Relaxed structures: Fd-3m SrPd2(111) on Fm-3m Cu(111)

4 cells of SrPd2(111) on 19 of Cu(111), with [1-10] along [2-53]; the film is strained by −0.7% and −0.7% in the plane and +0.8% along its normal. The learned potential PET-MAD placed the film on the substrate, for up to three pairs of terminations. DFT then relaxed up to 6 Å on each side of the interface, with the rest of the substrate held and the rest of the film rigid, and the same atoms of each slab alone.

The interface (114 Cu, 48 Pd and 24 Sr atoms), relaxed in r2SCAN+rVV10:
186
Lattice="-1.262 -10.929 0 8.8338 -6.5574 0 0 0 38.4" pbc="T T F"
Cu 5.048 -14.577 6.61
Cu 7.572 -14.577 6.61
Cu 1.262 -12.391 6.61
Cu 3.787 -12.391 6.61
Cu 6.31 -12.391 6.61
Cu 0.001 -10.205 6.61
Cu 2.525 -10.205 6.61
Cu 5.048 -10.205 6.61
Cu 7.572 -10.205 6.61
Cu 1.263 -8.019 6.61
Cu 3.787 -8.019 6.61
Cu 6.31 -8.019 6.61
Cu 0.001 -5.834 6.61
Cu 2.525 -5.834 6.61
Cu 5.048 -5.834 6.61
Cu 7.572 -5.834 6.61
Cu 1.263 -3.648 6.61
Cu 3.787 -3.648 6.61
Cu 0.001 -1.462 6.61
Cu 7.572 -16.034 8.638
Cu 3.786 -13.849 8.638
Cu 6.31 -13.849 8.638
Cu 0 -11.663 8.638
Cu 2.524 -11.663 8.638
Cu 5.048 -11.663 8.638
Cu 7.572 -11.663 8.638
Cu 1.262 -9.477 8.638
Cu 3.786 -9.477 8.638
Cu 6.31 -9.477 8.638
Cu 0 -7.291 8.638
Cu 2.524 -7.291 8.638
Cu 5.048 -7.291 8.638
Cu 7.572 -7.291 8.638
Cu 1.262 -5.106 8.638
Cu 3.786 -5.106 8.638
Cu 6.31 -5.106 8.638
Cu 0 -2.92 8.638
Cu 2.524 -2.92 8.638
Cu 6.315 -15.298 10.671
Cu 2.529 -13.113 10.671
Cu 5.053 -13.113 10.671
Cu 7.577 -13.113 10.671
Cu -1.257 -10.927 10.671
Cu 1.267 -10.927 10.671
Cu 3.791 -10.927 10.671
Cu 6.315 -10.927 10.671
Cu 0.005 -8.741 10.671
Cu 2.529 -8.741 10.671
Cu 5.053 -8.741 10.671
Cu 7.577 -8.741 10.671
Cu 1.267 -6.555 10.671
Cu 3.791 -6.555 10.671
Cu 6.315 -6.555 10.671
Cu 0.005 -4.369 10.671
Cu 2.529 -4.369 10.671
Cu 5.053 -4.369 10.671
Cu 1.267 -2.184 10.671
Cu 5.056 -14.565 12.737
Cu 7.585 -14.565 12.728
Cu 1.278 -12.386 12.724
Cu 3.796 -12.4 12.74
Cu 6.33 -12.393 12.72
Cu 0.01 -10.195 12.718
Cu 2.532 -10.212 12.727
Cu 5.043 -10.215 12.708
Cu 7.588 -10.205 12.689
Cu 1.277 -8.019 12.718
Cu 3.794 -8.029 12.716
Cu 6.321 -8.018 12.688
Cu 0.029 -5.833 12.717
Cu 2.549 -5.835 12.73
Cu 5.058 -5.833 12.723
Cu 7.588 -5.809 12.711
Cu 1.297 -3.658 12.713
Cu 3.813 -3.645 12.741
Cu 0.015 -1.459 12.692
Cu -0.027 -11.645 14.738
Cu 7.613 -11.648 14.73
Cu 6.288 -9.494 14.687
Cu 5.051 -7.331 14.734
Cu 7.578 -7.258 14.691
Cu 0.034 -2.939 14.695
Cu 7.578 -16.019 14.792
Cu 6.306 -13.851 14.785
Cu 2.534 -11.673 14.791
Cu 5.067 -11.688 14.76
Cu 1.26 -9.47 14.763
Cu 3.776 -9.49 14.787
Cu 0.018 -7.295 14.765
Cu 2.52 -7.308 14.762
Cu 1.288 -5.118 14.793
Cu 3.796 -5.096 14.79
Cu 6.291 -5.106 14.761
Cu 2.542 -2.9 14.766
Cu 3.794 -13.85 14.866
Cu 7.569 -8.741 16.57
Cu 7.603 -13.08 16.733
Cu 1.213 -10.919 16.74
Cu 6.402 -10.906 16.735
Cu 3.791 -6.607 16.731
Cu 6.276 -6.646 16.745
Cu 6.256 -15.326 16.808
Cu 3.848 -10.966 16.805
Cu 2.524 -4.311 16.819
Cu 1.197 -2.12 16.751
Cu 2.494 -13.115 16.934
Cu 5.069 -13.09 16.944
Cu 2.531 -8.775 16.86
Cu 5.056 -8.806 16.864
Cu -0.019 -8.735 16.869
Cu 1.279 -6.544 16.874
Cu 8.768 -6.532 16.874
Cu 5.064 -4.407 16.939
Cu 0.048 -4.336 16.863
Pd 5.494 -11.325 18.967
Pd 1.296 -8.024 18.981
Pd 6.446 -5.626 18.964
Pd 2.054 -2.732 18.966
Sr 7.025 -14.123 19.44
Sr 2.464 -10.943 19.44
Sr 7.602 -8.749 19.367
Sr 3.25 -5.551 19.441
Pd 4.741 -12.569 21.242
Pd 7.273 -11.461 21.172
Pd 5.067 -9.814 21.192
Pd 0.353 -9.302 21.216
Pd 2.889 -8.189 21.21
Pd 5.424 -7.093 21.176
Pd 0.658 -6.554 21.212
Pd 7.957 -6.007 21.191
Pd 5.729 -4.351 21.237
Pd 0.969 -3.852 21.194
Pd 3.522 -2.756 21.236
Pd 1.296 -1.12 21.174
Sr 7.607 -8.742 22.813
Sr 6.978 -14.205 22.851
Sr 2.558 -10.923 22.851
Sr 3.189 -5.464 22.851
Pd 3.819 -13.842 23.494
Pd -0.592 -10.577 23.466
Pd 4.461 -8.367 23.465
Pd 0.02 -5.096 23.465
Sr 5.718 -11.284 23.978
Sr 1.299 -8.014 23.985
Sr 6.354 -5.835 23.978
Sr 1.921 -2.553 23.977
Pd 7.611 -15.668 25.719
Pd 5.4 -14.026 25.715
Pd 7.925 -12.937 25.718
Pd 3.194 -12.389 25.719
Pd 0.983 -10.747 25.715
Pd 8.242 -10.204 25.719
Pd 3.508 -9.658 25.718
Pd 6.031 -8.561 25.715
Pd 8.556 -7.472 25.718
Pd 3.825 -6.925 25.719
Pd 1.614 -5.283 25.715
Pd 4.139 -4.193 25.718
Sr 5.712 -11.296 27.402
Sr 1.295 -8.017 27.402
Sr 6.343 -5.832 27.402
Sr 1.926 -2.553 27.402
Pd 6.977 -14.21 27.982
Pd 2.561 -10.931 27.982
Pd 7.608 -8.745 27.982
Pd 3.192 -5.467 27.982
Sr 3.819 -13.846 28.518
Sr -0.598 -10.567 28.518
Sr 4.45 -8.382 28.518
Sr 0.033 -5.103 28.518
Pd 6.023 -15.496 30.242
Pd 6.341 -12.742 30.244
Pd 1.606 -12.217 30.242
Pd 4.149 -11.117 30.245
Pd 6.654 -10.031 30.242
Pd 1.924 -9.464 30.244
Pd -0.268 -7.838 30.245
Pd 6.972 -7.278 30.244
Pd 2.237 -6.752 30.242
Pd 4.78 -5.652 30.245
Pd 2.555 -3.999 30.244
Pd 0.363 -2.373 30.245
Sr 3.825 -13.849 31.873
Sr -0.591 -10.57 31.873
Sr 4.456 -8.384 31.873
Sr 0.04 -5.106 31.873

The strained slab of Fd-3m SrPd2(111) alone (48 Pd and 24 Sr atoms), relaxed in r2SCAN+rVV10:
72
Lattice="-1.262 -10.929 0 8.8338 -6.5574 0 0 0 25.92" pbc="T T F"
Pd 5.724 -11.299 6.538
Pd 1.307 -8.02 6.538
Pd 6.355 -5.834 6.538
Pd 1.938 -2.556 6.538
Sr 6.983 -14.212 6.778
Sr 2.566 -10.933 6.778
Sr 7.614 -8.747 6.778
Sr 3.197 -5.469 6.778
Pd 4.769 -12.581 8.693
Pd 7.313 -11.478 8.692
Pd 5.087 -9.829 8.693
Pd 0.352 -9.302 8.693
Pd 2.896 -8.199 8.692
Pd 5.4 -7.116 8.693
Pd 0.67 -6.55 8.693
Pd 7.944 -6.014 8.692
Pd 5.718 -4.365 8.693
Pd 0.983 -3.837 8.693
Pd 3.527 -2.735 8.692
Pd 1.301 -1.086 8.693
Sr 6.983 -14.209 10.309
Sr 2.566 -10.93 10.309
Sr 7.614 -8.744 10.309
Sr 3.197 -5.465 10.309
Pd 3.828 -13.845 10.95
Pd -0.589 -10.566 10.95
Pd 4.459 -8.381 10.949
Pd 0.042 -5.102 10.949
Sr 5.722 -11.297 11.476
Sr 1.305 -8.019 11.476
Sr 6.353 -5.833 11.476
Sr 1.936 -2.554 11.476
Pd 7.618 -15.672 13.2
Pd 5.408 -14.029 13.196
Pd 7.933 -12.94 13.2
Pd 3.201 -12.393 13.2
Pd 0.991 -10.751 13.196
Pd 8.249 -10.207 13.2
Pd 3.516 -9.662 13.2
Pd 6.039 -8.565 13.196
Pd 8.563 -7.476 13.2
Pd 3.832 -6.928 13.2
Pd 1.622 -5.286 13.196
Pd 4.147 -4.197 13.2
Sr 5.72 -11.3 14.884
Sr 1.303 -8.021 14.884
Sr 6.351 -5.835 14.884
Sr 1.934 -2.557 14.884
Pd 6.985 -14.214 15.464
Pd 2.568 -10.935 15.464
Pd 7.616 -8.749 15.464
Pd 3.199 -5.47 15.464
Sr 3.827 -13.85 16
Sr -0.59 -10.571 16
Sr 4.457 -8.385 16
Sr 0.041 -5.106 16
Pd 6.03 -15.499 17.724
Pd 6.348 -12.746 17.725
Pd 1.614 -12.221 17.724
Pd 4.156 -11.12 17.727
Pd 6.661 -10.035 17.724
Pd 1.931 -9.467 17.725
Pd -0.261 -7.841 17.727
Pd 6.979 -7.281 17.725
Pd 2.244 -6.756 17.724
Pd 4.787 -5.656 17.727
Pd 2.562 -4.003 17.725
Pd 0.37 -2.377 17.727
Sr 3.833 -13.852 19.355
Sr -0.584 -10.574 19.355
Sr 4.464 -8.388 19.355
Sr 0.047 -5.109 19.355

The interface (114 Cu, 48 Pd and 24 Sr atoms), relaxed in r2SCAN+rVV10:
186
Lattice="-1.262 -10.929 0 8.8338 -6.5574 0 0 0 40.32" pbc="T T F"
Cu 5.048 -14.577 7.324
Cu 7.572 -14.577 7.324
Cu 1.262 -12.391 7.324
Cu 3.787 -12.391 7.324
Cu 6.31 -12.391 7.324
Cu 0.001 -10.205 7.324
Cu 2.525 -10.205 7.324
Cu 5.048 -10.205 7.324
Cu 7.572 -10.205 7.324
Cu 1.263 -8.019 7.324
Cu 3.787 -8.019 7.324
Cu 6.31 -8.019 7.324
Cu 0.001 -5.834 7.324
Cu 2.525 -5.834 7.324
Cu 5.048 -5.834 7.324
Cu 7.572 -5.834 7.324
Cu 1.263 -3.648 7.324
Cu 3.787 -3.648 7.324
Cu 0.001 -1.462 7.324
Cu 7.572 -16.034 9.352
Cu 3.786 -13.849 9.352
Cu 6.31 -13.849 9.352
Cu 0 -11.663 9.352
Cu 2.524 -11.663 9.352
Cu 5.048 -11.663 9.352
Cu 7.572 -11.663 9.352
Cu 1.262 -9.477 9.352
Cu 3.786 -9.477 9.352
Cu 6.31 -9.477 9.352
Cu 0 -7.291 9.352
Cu 2.524 -7.291 9.352
Cu 5.048 -7.291 9.352
Cu 7.572 -7.291 9.352
Cu 1.262 -5.106 9.352
Cu 3.786 -5.106 9.352
Cu 6.31 -5.106 9.352
Cu 0 -2.92 9.352
Cu 2.524 -2.92 9.352
Cu 6.315 -15.298 11.384
Cu 2.529 -13.113 11.384
Cu 5.053 -13.113 11.384
Cu 7.577 -13.113 11.384
Cu -1.257 -10.927 11.384
Cu 1.267 -10.927 11.384
Cu 3.791 -10.927 11.384
Cu 6.315 -10.927 11.384
Cu 0.005 -8.741 11.384
Cu 2.529 -8.741 11.384
Cu 5.053 -8.741 11.384
Cu 7.577 -8.741 11.384
Cu 1.267 -6.555 11.384
Cu 3.791 -6.555 11.384
Cu 6.315 -6.555 11.384
Cu 0.005 -4.369 11.384
Cu 2.529 -4.369 11.384
Cu 5.053 -4.369 11.384
Cu 1.267 -2.184 11.384
Cu 5.057 -14.577 13.432
Cu 7.586 -14.577 13.43
Cu 1.272 -12.388 13.427
Cu 3.803 -12.393 13.433
Cu 6.328 -12.387 13.428
Cu 0.015 -10.206 13.434
Cu 2.539 -10.203 13.43
Cu 5.056 -10.208 13.428
Cu 7.586 -10.202 13.429
Cu 1.275 -8.019 13.425
Cu 3.801 -8.016 13.434
Cu 6.326 -8.02 13.428
Cu 0.012 -5.832 13.435
Cu 2.537 -5.833 13.429
Cu 5.062 -5.837 13.427
Cu 7.586 -5.826 13.427
Cu 1.282 -3.65 13.428
Cu 3.802 -3.642 13.433
Cu 0.013 -1.461 13.429
Cu 7.589 -16.037 15.475
Cu 3.792 -13.847 15.495
Cu 6.308 -13.844 15.453
Cu -0.012 -11.67 15.478
Cu 2.53 -11.668 15.454
Cu 5.066 -11.67 15.473
Cu 7.578 -11.642 15.478
Cu 1.27 -9.467 15.47
Cu 3.787 -9.462 15.476
Cu 6.293 -9.491 15.457
Cu 0.008 -7.296 15.471
Cu 2.519 -7.292 15.468
Cu 5.07 -7.301 15.477
Cu 7.575 -7.262 15.456
Cu 1.259 -5.113 15.476
Cu 3.794 -5.098 15.454
Cu 6.298 -5.112 15.47
Cu 0.028 -2.931 15.459
Cu 2.529 -2.903 15.472
Cu 6.298 -15.307 17.447
Cu 7.57 -8.737 17.372
Cu 3.79 -6.567 17.443
Cu 2.52 -13.109 17.542
Cu 7.576 -13.1 17.456
Cu 1.247 -10.922 17.453
Cu 3.798 -10.927 17.452
Cu -0.001 -8.74 17.545
Cu 1.258 -6.553 17.544
Cu 2.518 -4.354 17.46
Cu 5.045 -4.372 17.547
Cu 5.049 -13.109 17.551
Cu 6.313 -10.924 17.572
Cu 2.522 -8.738 17.553
Cu 5.049 -8.745 17.567
Cu 6.306 -6.558 17.576
Cu 8.825 -6.552 17.568
Cu 0.002 -4.362 17.564
Cu 1.258 -2.177 17.572
Sr 6.951 -14.261 20.186
Sr 2.529 -10.982 20.186
Sr 7.579 -8.792 20.189
Sr 3.172 -5.534 20.185
Pd 4.747 -12.616 22.012
Pd 7.261 -11.527 22.012
Pd 5.062 -9.896 22.001
Pd 0.329 -9.337 22.013
Pd 2.843 -8.25 22.013
Pd 5.378 -7.152 22.015
Pd 0.645 -6.618 22
Pd 7.891 -6.063 22.013
Pd 5.692 -4.432 22.001
Pd 0.961 -3.873 22.011
Pd 3.475 -2.784 22.012
Pd 1.275 -1.153 22.001
Sr 6.951 -14.261 23.641
Sr 2.535 -10.983 23.641
Sr 7.583 -8.798 23.642
Sr 3.165 -5.516 23.641
Pd 3.797 -13.899 24.251
Pd -0.62 -10.621 24.252
Pd 4.428 -8.436 24.252
Pd 0.012 -5.156 24.251
Sr 5.69 -11.347 24.796
Sr 1.273 -8.067 24.796
Sr 6.321 -5.882 24.797
Sr 1.904 -2.603 24.796
Pd 7.584 -15.719 26.498
Pd 5.374 -14.076 26.494
Pd 7.898 -12.987 26.498
Pd 3.167 -12.44 26.498
Pd 0.957 -10.797 26.494
Pd 8.215 -10.254 26.498
Pd 3.482 -9.708 26.498
Pd 6.005 -8.612 26.494
Pd 8.529 -7.523 26.498
Pd 3.798 -6.975 26.498
Pd 1.588 -5.333 26.494
Pd 4.113 -4.244 26.498
Sr 5.687 -11.348 28.195
Sr 1.27 -8.069 28.195
Sr 6.318 -5.883 28.195
Sr 1.901 -2.605 28.195
Pd 6.95 -14.262 28.739
Pd 2.533 -10.983 28.739
Pd 7.581 -8.797 28.739
Pd 3.164 -5.519 28.739
Sr 3.793 -13.898 29.369
Sr -0.624 -10.619 29.369
Sr 4.424 -8.433 29.369
Sr 0.007 -5.155 29.369
Pd 6.009 -15.532 30.972
Pd 6.324 -12.811 30.973
Pd 1.592 -12.253 30.972
Pd 4.106 -11.167 30.97
Pd 6.64 -10.068 30.972
Pd 1.907 -9.532 30.973
Pd -0.311 -7.889 30.97
Pd 6.955 -7.346 30.973
Pd 2.223 -6.789 30.972
Pd 4.737 -5.703 30.97
Pd 2.538 -4.068 30.973
Pd 0.32 -2.424 30.97
Sr 3.796 -13.901 32.891
Sr -0.621 -10.622 32.891
Sr 4.427 -8.436 32.891
Sr 0.01 -5.157 32.891
Pd 5.686 -11.343 33.126
Pd 1.269 -8.065 33.126
Pd 6.317 -5.879 33.126
Pd 1.9 -2.6 33.126

The strained slab of Fd-3m SrPd2(111) alone (48 Pd and 24 Sr atoms), relaxed in r2SCAN+rVV10:
72
Lattice="-1.262 -10.929 0 8.8338 -6.5574 0 0 0 25.92" pbc="T T F"
Sr 6.951 -14.258 6.548
Sr 2.534 -10.979 6.548
Sr 7.582 -8.794 6.548
Sr 3.165 -5.515 6.548
Pd 4.746 -12.613 8.195
Pd 7.26 -11.524 8.195
Pd 5.061 -9.893 8.19
Pd 0.329 -9.334 8.195
Pd 2.843 -8.245 8.195
Pd 5.377 -7.149 8.195
Pd 0.644 -6.614 8.19
Pd 7.891 -6.059 8.195
Pd 5.692 -4.428 8.19
Pd 0.96 -3.87 8.195
Pd 3.474 -2.78 8.195
Pd 1.275 -1.15 8.19
Sr 6.95 -14.259 9.923
Sr 2.534 -10.98 9.923
Sr 7.581 -8.794 9.923
Sr 3.165 -5.516 9.923
Pd 3.796 -13.896 10.45
Pd -0.621 -10.617 10.45
Pd 4.427 -8.431 10.45
Pd 0.01 -5.152 10.45
Sr 5.689 -11.346 11.036
Sr 1.272 -8.068 11.036
Sr 6.32 -5.882 11.036
Sr 1.903 -2.603 11.036
Pd 7.584 -15.719 12.725
Pd 5.374 -14.077 12.721
Pd 7.899 -12.988 12.724
Pd 3.167 -12.441 12.725
Pd 0.957 -10.798 12.721
Pd 8.215 -10.255 12.725
Pd 3.482 -9.709 12.724
Pd 6.005 -8.613 12.721
Pd 8.53 -7.523 12.724
Pd 3.798 -6.976 12.725
Pd 1.588 -5.334 12.721
Pd 4.113 -4.245 12.724
Sr 5.687 -11.349 14.421
Sr 1.27 -8.07 14.421
Sr 6.318 -5.884 14.421
Sr 1.901 -2.606 14.421
Pd 6.951 -14.263 14.965
Pd 2.534 -10.984 14.965
Pd 7.582 -8.798 14.965
Pd 3.165 -5.519 14.965
Sr 3.793 -13.899 15.596
Sr -0.624 -10.62 15.596
Sr 4.424 -8.434 15.596
Sr 0.007 -5.155 15.596
Pd 6.009 -15.533 17.198
Pd 6.324 -12.812 17.2
Pd 1.592 -12.254 17.198
Pd 4.106 -11.168 17.196
Pd 6.64 -10.068 17.198
Pd 1.907 -9.533 17.2
Pd -0.311 -7.89 17.196
Pd 6.955 -7.347 17.2
Pd 2.223 -6.79 17.198
Pd 4.737 -5.704 17.196
Pd 2.538 -4.069 17.2
Pd 0.32 -2.425 17.196
Sr 3.796 -13.902 19.118
Sr -0.621 -10.623 19.118
Sr 4.427 -8.437 19.118
Sr 0.01 -5.158 19.118
Pd 5.686 -11.344 19.352
Pd 1.269 -8.065 19.352
Pd 6.317 -5.88 19.352
Pd 1.9 -2.601 19.352
